Relaxed crystal structures

AlP3N6 (Ia-3), relaxed in r2SCAN:
{"group": "Ia-3", "cell": {"a": 8.686}, "sites": [["P", "24d", 0.2881, 0, 0.25], ["Al", "8a", 0, 0, 0], ["N", "48e", 0.0874, 0.1386, 0.6491]]}

Be6PN3 (Ia-3), relaxed in r2SCAN:
{"group": "Ia-3", "cell": {"a": 8.854}, "sites": [["N", "24d", 0.2438, 0, 0.25], ["P", "8a", 0, 0, 0], ["Be", "48e", 0.1148, 0.1785, 0.6085]]}

AlTa3N6 (Ia-3), relaxed in r2SCAN:
{"group": "Ia-3", "cell": {"a": 9.615}, "sites": [["Ta", "24d", 0.288, 0, 0.25], ["Al", "8a", 0, 0, 0], ["N", "48e", 0.0944, 0.1431, 0.6282]]}
